Relaxed structures: Pnma Ru4Si3(001) on P63mc AlN(11-20)

4 cells of Ru4Si3(001) on 3 of AlN(11-20), with [100] along [0001]; the film is strained by +0.5% and −3.9% in the plane and +1.8% along its normal. The learned potential PET-MAD placed the film on the substrate, for up to three pairs of terminations. DFT then relaxed up to 6 Å on each side of the interface, with the rest of the substrate held and the rest of the film rigid, and the same atoms of each slab alone.

The interface (72 Al, 72 N, 64 Ru and 48 Si atoms), relaxed in r2SCAN+rVV10:
256
Lattice="4.9718 0 0 0 16.1163 0 0 0 48" pbc="T T F"
N 3.107 0.896 6.599
N 0.623 4.478 6.6
N 3.107 6.269 6.599
N 0.623 9.85 6.6
N 3.107 11.641 6.599
N 0.623 15.223 6.6
Al 4.869 0.734 6.77
Al 2.385 4.64 6.767
Al 4.869 6.106 6.77
Al 2.385 10.012 6.767
Al 4.869 11.478 6.77
Al 2.385 15.384 6.767
N 0.591 1.79 8.12
Al 2.488 1.804 8.082
Al 0.001 3.568 8.081
N 3.077 3.582 8.118
N 0.591 7.162 8.12
Al 2.488 7.176 8.082
Al 0.001 8.94 8.081
N 3.077 8.954 8.118
N 0.591 12.534 8.12
Al 2.488 12.548 8.082
Al 0.001 14.312 8.081
N 3.077 14.327 8.118
N 3.063 0.905 9.675
Al 4.963 0.891 9.694
N 0.577 4.468 9.675
Al 2.478 4.482 9.693
N 3.063 6.277 9.675
Al 4.963 6.263 9.694
N 0.577 9.84 9.675
Al 2.478 9.854 9.693
N 3.063 11.649 9.675
Al 4.963 11.635 9.694
N 0.577 15.212 9.675
Al 2.478 15.226 9.693
N 0.582 1.79 11.227
Al 2.478 1.794 11.23
N 3.068 3.582 11.227
Al 4.963 3.579 11.229
N 0.582 7.162 11.227
Al 2.478 7.166 11.23
N 3.068 8.954 11.227
Al 4.963 8.951 11.229
N 0.582 12.534 11.227
Al 2.478 12.538 11.23
N 3.068 14.326 11.227
Al 4.963 14.323 11.229
N 3.066 0.895 12.776
Al 4.963 0.895 12.776
N 0.58 4.477 12.776
Al 2.478 4.477 12.776
N 3.066 6.267 12.776
Al 4.963 6.267 12.776
N 0.58 9.849 12.776
Al 2.478 9.849 12.776
N 3.066 11.64 12.776
Al 4.963 11.64 12.776
N 0.58 15.221 12.776
Al 2.478 15.221 12.776
N 0.58 1.791 14.327
Al 2.478 1.791 14.327
N 3.066 3.581 14.327
Al 4.963 3.581 14.327
N 0.58 7.163 14.327
Al 2.478 7.163 14.327
N 3.066 8.954 14.327
Al 4.963 8.954 14.327
N 0.58 12.535 14.327
Al 2.478 12.535 14.327
N 3.066 14.326 14.327
Al 4.963 14.326 14.327
N 3.066 0.895 15.878
Al 4.963 0.895 15.878
N 0.58 4.477 15.878
Al 2.478 4.477 15.878
N 3.066 6.267 15.878
Al 4.963 6.267 15.878
N 0.58 9.849 15.878
Al 2.478 9.849 15.878
N 3.066 11.64 15.878
Al 4.963 11.64 15.878
N 0.58 15.221 15.878
Al 2.478 15.221 15.878
N 0.58 1.791 17.428
Al 2.478 1.791 17.428
N 3.066 3.581 17.428
Al 4.963 3.581 17.428
N 0.58 7.163 17.428
Al 2.478 7.163 17.428
N 3.066 8.954 17.428
Al 4.963 8.954 17.428
N 0.58 12.535 17.428
Al 2.478 12.535 17.428
N 3.066 14.326 17.428
Al 4.963 14.326 17.428
N 3.062 0.887 18.987
Al 4.961 0.884 18.983
N 0.58 4.471 18.981
Al 2.476 4.468 18.974
N 3.07 6.255 18.954
Al 4.962 6.259 18.959
N 0.582 9.865 18.977
Al 2.479 9.86 18.973
N 3.064 11.654 18.989
Al 4.965 11.658 18.997
N 0.573 15.205 19.005
Al 2.475 15.21 19.001
N 0.574 1.779 20.536
Al 2.47 1.78 20.54
N 3.063 3.559 20.51
Al 4.955 3.561 20.526
N 0.594 7.169 20.49
Al 2.487 7.163 20.49
N 3.072 8.948 20.501
Al 4.963 8.953 20.51
Al 2.473 12.539 20.543
N 0.57 12.535 20.582
N 3.049 14.342 20.581
Al 4.953 14.342 20.593
Al 2.474 4.482 22.048
Al 0.001 6.208 21.982
N 3.104 6.231 21.977
N 3.062 0.931 22.138
Al 4.95 0.94 22.108
N 0.59 4.45 22.067
N 0.595 9.827 22.094
Al 2.481 9.775 22.089
N 3.066 11.555 22.069
Al 4.946 11.617 22.136
Al 2.462 15.241 22.181
N 0.57 15.283 22.151
N 0.667 7.032 23.523
N 3.135 8.755 23.489
Al 4.967 8.779 23.512
Al 2.434 12.529 23.486
N 0.599 1.905 23.614
Al 2.493 1.96 23.627
N 3.074 3.699 23.594
Al 2.57 6.996 23.6
N 0.583 12.607 23.619
N 3.084 14.216 23.588
Al 4.905 3.691 23.693
Al 4.888 14.468 23.714
Si 0.52 5.966 24.979
Si 0.448 1.229 25.279
Ru 3.078 5.158 25.423
Si 0.603 12.78 25.422
Ru 3.088 9.255 25.566
Ru 3.108 13.247 25.741
Ru 3.01 0.939 25.825
Si 0.637 9.302 25.812
Ru 0.159 15.16 26.296
Si 2.23 3.123 26.63
Si 2.246 7.139 26.62
Si 2.243 11.202 26.674
Ru 4.735 3.022 26.829
Ru 4.715 7.149 26.889
Si 2.444 15.133 26.942
Ru 4.73 11.209 26.983
Ru 1.482 5.109 27.932
Si 3.896 5.086 27.859
Si 3.879 9.142 28.026
Ru 1.488 9.15 27.964
Si 3.974 13.258 28.031
Ru 1.429 1.079 28.094
Si 3.94 1.151 28.067
Ru 1.488 13.189 28.07
Si 0.588 3.116 29.164
Ru 3.067 3.131 29.235
Si 0.617 7.105 29.164
Si 0.608 11.168 29.229
Si 0.639 15.204 29.193
Ru 3.16 15.223 29.189
Ru 3.072 7.151 29.262
Ru 3.072 11.142 29.291
Ru 4.763 1.103 30.336
Ru 4.783 5.123 30.254
Ru 4.846 9.136 30.278
Ru 4.782 13.189 30.308
Si 2.355 1.118 30.556
Si 2.369 5.134 30.55
Si 2.377 13.184 30.576
Si 2.459 9.145 30.655
Ru 1.395 3.114 31.486
Ru 1.395 7.143 31.486
Ru 1.395 11.172 31.486
Ru 1.395 15.201 31.486
Ru 3.881 3.111 31.969
Ru 3.881 7.14 31.969
Ru 3.881 11.169 31.969
Ru 3.881 15.198 31.969
Si 4.968 1.097 32.776
Si 4.968 5.126 32.776
Si 4.968 9.155 32.776
Si 4.968 13.184 32.776
Ru 2.361 1.095 33.218
Ru 2.361 5.124 33.218
Ru 2.361 9.153 33.218
Ru 2.361 13.183 33.218
Ru 0.592 3.113 34.227
Ru 0.592 7.142 34.227
Ru 0.592 11.171 34.227
Ru 0.592 15.2 34.227
Si 3.097 3.11 34.285
Si 3.097 7.139 34.285
Si 3.097 11.168 34.285
Si 3.097 15.197 34.285
Si 1.434 1.105 35.48
Si 1.434 5.134 35.48
Si 1.434 9.164 35.48
Si 1.434 13.193 35.48
Ru 3.985 1.094 35.568
Ru 3.985 5.123 35.568
Ru 3.985 9.152 35.568
Ru 3.985 13.181 35.568
Ru 2.264 3.113 36.594
Ru 2.264 7.142 36.594
Ru 2.264 11.171 36.594
Ru 2.264 15.2 36.594
Si 4.816 3.101 36.682
Si 4.816 7.13 36.682
Si 4.816 11.159 36.682
Si 4.816 15.188 36.682
Si 3.17 1.097 37.861
Si 3.17 5.127 37.861
Si 3.17 9.156 37.861
Si 3.17 13.185 37.861
Ru 0.699 1.095 37.961
Ru 0.699 5.124 37.961
Ru 0.699 9.153 37.961
Ru 0.699 13.182 37.961
Ru 3.93 3.111 38.912
Ru 3.93 7.14 38.912
Ru 3.93 11.169 38.912
Ru 3.93 15.198 38.912
Si 1.441 3.11 39.151
Si 1.441 7.139 39.151
Si 1.441 11.168 39.151
Si 1.441 15.197 39.151
Ru 2.484 1.097 40.188
Ru 2.484 5.126 40.188
Ru 2.484 9.155 40.188
Ru 2.484 13.184 40.188
Ru 4.905 1.093 40.641
Ru 4.905 5.122 40.641
Ru 4.905 9.151 40.641
Ru 4.905 13.181 40.641
Si 3.443 3.11 41.39
Si 3.443 7.139 41.39
Si 3.443 11.168 41.39
Si 3.443 15.197 41.39
Ru 1.034 3.11 41.456
Ru 1.034 7.139 41.456
Ru 1.034 11.168 41.456
Ru 1.034 15.197 41.456

The strained slab of Pnma Ru4Si3(001) alone (64 Ru and 48 Si atoms), relaxed in r2SCAN+rVV10:
112
Lattice="4.9718 0 0 0 16.1163 0 0 0 28.8" pbc="T T F"
Si 0.612 1.108 6.523
Si 0.612 5.137 6.523
Si 0.612 9.166 6.523
Si 0.612 13.195 6.523
Ru 3.071 1.108 6.564
Ru 3.071 5.137 6.564
Ru 3.071 9.166 6.564
Ru 3.071 13.195 6.564
Si 2.227 3.122 7.554
Ru 4.733 3.122 7.646
Si 2.227 7.151 7.554
Ru 4.733 7.151 7.646
Si 2.227 11.18 7.554
Ru 4.733 11.18 7.646
Si 2.227 15.209 7.554
Ru 4.733 15.209 7.646
Ru 1.388 1.107 8.833
Si 3.83 1.108 8.838
Ru 1.388 5.136 8.833
Si 3.83 5.137 8.838
Ru 1.388 9.166 8.833
Si 3.83 9.166 8.838
Ru 1.388 13.195 8.833
Si 3.83 13.195 8.838
Si 0.54 3.122 9.984
Ru 3.025 3.122 10.03
Si 0.54 7.151 9.984
Ru 3.025 7.151 10.03
Si 0.54 11.18 9.984
Ru 3.025 11.18 10.03
Si 0.54 15.209 9.984
Ru 3.025 15.209 10.03
Ru 4.728 1.107 11.105
Ru 4.728 5.136 11.105
Ru 4.728 9.165 11.105
Ru 4.728 13.195 11.105
Si 2.344 1.108 11.437
Si 2.344 5.138 11.437
Si 2.344 9.166 11.437
Si 2.344 13.196 11.437
Ru 1.328 3.123 12.29
Ru 1.328 7.153 12.29
Ru 1.328 11.182 12.29
Ru 1.328 15.211 12.29
Ru 3.814 3.12 12.774
Ru 3.814 7.149 12.774
Ru 3.814 11.178 12.774
Ru 3.814 15.207 12.774
Si 4.901 1.107 13.58
Si 4.901 5.136 13.58
Si 4.901 9.165 13.58
Si 4.901 13.194 13.58
Ru 2.294 1.105 14.022
Ru 2.294 5.134 14.022
Ru 2.294 9.163 14.022
Ru 2.294 13.192 14.022
Ru 0.525 3.122 15.032
Ru 0.525 7.151 15.032
Ru 0.525 11.18 15.032
Ru 0.525 15.209 15.032
Si 3.03 3.119 15.09
Si 3.03 7.148 15.09
Si 3.03 11.177 15.09
Si 3.03 15.206 15.09
Si 1.367 1.115 16.285
Si 1.367 5.144 16.285
Si 1.367 9.173 16.285
Si 1.367 13.202 16.285
Ru 3.918 1.103 16.372
Ru 3.918 5.132 16.372
Ru 3.918 9.162 16.372
Ru 3.918 13.191 16.372
Ru 2.198 3.122 17.398
Ru 2.198 7.151 17.398
Ru 2.198 11.18 17.398
Ru 2.198 15.209 17.398
Si 4.75 3.111 17.487
Si 4.75 7.14 17.487
Si 4.75 11.169 17.487
Si 4.75 15.198 17.487
Si 3.104 1.107 18.665
Si 3.104 5.136 18.665
Si 3.104 9.165 18.665
Si 3.104 13.194 18.665
Ru 0.632 1.104 18.766
Ru 0.632 5.133 18.766
Ru 0.632 9.162 18.766
Ru 0.632 13.192 18.766
Ru 3.863 3.12 19.717
Ru 3.863 7.149 19.717
Ru 3.863 11.179 19.717
Ru 3.863 15.208 19.717
Si 1.374 3.119 19.956
Si 1.374 7.149 19.956
Si 1.374 11.178 19.956
Si 1.374 15.207 19.956
Ru 2.417 1.106 20.993
Ru 2.417 5.135 20.993
Ru 2.417 9.165 20.993
Ru 2.417 13.194 20.993
Ru 4.838 1.103 21.445
Ru 4.838 5.132 21.445
Ru 4.838 9.161 21.445
Ru 4.838 13.19 21.445
Si 3.377 3.12 22.195
Si 3.377 7.149 22.195
Si 3.377 11.178 22.195
Si 3.377 15.207 22.195
Ru 0.967 3.12 22.261
Ru 0.967 7.149 22.261
Ru 0.967 11.178 22.261
Ru 0.967 15.207 22.261
